Relaxed structures: Fm-3m Pd(100) on R-3m LaCuO2(01-12)

6 cells of Pd(100) on 2 of LaCuO2(01-12), with [001] along [2-1-10]; the film is strained by +3.6% and −1.7% in the plane and −1.0% along its normal. The learned potential PET-MAD placed the film on the substrate, for up to three pairs of terminations. DFT then relaxed up to 6 Å on each side of the interface, with the rest of the substrate held and the rest of the film rigid, and the same atoms of each slab alone.

The interface (Cu12La12O24Pd36), relaxed in r2SCAN+rVV10:
84
Lattice="3.8319 0 0 0 12.1079 0 0 0 40.96" pbc="T T F"
O 0.004 4.649 6.521
O 0.004 10.703 6.521
La 1.919 5.849 7.005
La 1.919 11.903 7.005
Cu 0.006 2.964 7.096
Cu 0.006 9.018 7.096
O 0.005 1.242 7.6
O 0.005 7.296 7.6
O 1.921 5.856 9.355
O 1.921 11.91 9.355
La 0 1.182 9.999
Cu 1.92 4.185 10.024
La 0 7.236 9.999
Cu 1.92 10.239 10.024
O 1.917 2.508 10.669
O 1.917 8.562 10.669
O 0 1.064 12.433
O 0 7.118 12.433
La 1.916 2.416 13.09
Cu 0 5.443 13.09
La 1.916 8.47 13.09
Cu 0 11.497 13.09
O 0 3.768 13.748
O 0 9.822 13.748
O 1.916 2.276 15.522
O 1.916 8.33 15.522
Cu 1.916 0.602 16.179
La 0 3.628 16.179
Cu 1.916 6.655 16.179
La 0 9.682 16.179
O 1.916 4.981 16.837
O 1.916 11.034 16.837
O 0.033 3.478 18.615
O 3.794 9.532 18.615
Cu 3.818 1.811 19.274
La 1.957 4.838 19.275
Cu 0.008 7.865 19.273
La 1.869 10.892 19.275
O 3.772 0.148 19.946
O 0.053 6.202 19.945
O 2 4.69 21.671
O 1.821 10.746 21.672
La 0.092 6.037 22.359
La 3.729 12.091 22.36
Cu 1.906 3.085 22.484
Cu 1.914 9.141 22.486
O 1.782 1.347 22.889
O 2.036 7.402 22.883
Pd 0.959 1.565 24.88
Pd 2.903 3.604 24.878
Pd 2.829 7.616 24.881
Pd 0.883 9.655 24.872
Pd 0.962 5.537 25.038
Pd 2.824 11.589 25.033
Pd 2.901 1.548 26.842
Pd 0.886 7.604 26.844
Pd 0.961 3.524 26.876
Pd 2.863 5.564 26.908
Pd 2.826 9.578 26.873
Pd 0.923 11.617 26.905
Pd 0.952 1.526 28.786
Pd 2.864 3.532 28.789
Pd 0.938 5.565 28.788
Pd 2.835 7.581 28.787
Pd 0.923 9.587 28.788
Pd 2.848 11.619 28.787
Pd 2.851 1.522 30.69
Pd 0.935 3.54 30.69
Pd 2.851 5.558 30.69
Pd 0.935 7.576 30.69
Pd 2.851 9.594 30.69
Pd 0.935 11.612 30.69
Pd 0.935 1.521 32.597
Pd 2.851 3.539 32.597
Pd 0.935 5.557 32.597
Pd 2.851 7.575 32.597
Pd 0.935 9.592 32.597
Pd 2.851 11.611 32.597
Pd 2.851 1.52 34.492
Pd 0.935 3.538 34.492
Pd 2.851 5.556 34.492
Pd 0.935 7.574 34.492
Pd 2.851 9.592 34.492
Pd 0.935 11.61 34.492

The strained slab of Fm-3m Pd(100) alone (Pd36), relaxed in r2SCAN+rVV10:
36
Lattice="3.8319 0 0 0 12.1079 0 0 0 23.04" pbc="T T F"
Pd 0.921 1.441 6.766
Pd 2.837 3.46 6.765
Pd 0.922 5.48 6.765
Pd 2.839 7.497 6.765
Pd 0.922 9.514 6.766
Pd 2.838 11.529 6.766
Pd 2.837 1.442 8.67
Pd 0.921 3.46 8.669
Pd 2.838 5.478 8.669
Pd 0.922 7.496 8.67
Pd 2.837 9.514 8.671
Pd 0.921 11.532 8.67
Pd 0.921 1.442 10.572
Pd 2.837 3.46 10.572
Pd 0.921 5.477 10.572
Pd 2.837 7.495 10.573
Pd 0.921 9.513 10.573
Pd 2.837 11.532 10.573
Pd 2.837 1.441 12.476
Pd 0.921 3.459 12.476
Pd 2.837 5.477 12.476
Pd 0.921 7.495 12.476
Pd 2.837 9.513 12.476
Pd 0.921 11.531 12.476
Pd 0.921 1.44 14.382
Pd 2.837 3.458 14.382
Pd 0.921 5.476 14.382
Pd 2.837 7.494 14.382
Pd 0.921 9.512 14.382
Pd 2.837 11.53 14.382
Pd 2.837 1.439 16.277
Pd 0.921 3.457 16.277
Pd 2.837 5.475 16.277
Pd 0.921 7.493 16.277
Pd 2.837 9.511 16.277
Pd 0.921 11.529 16.277
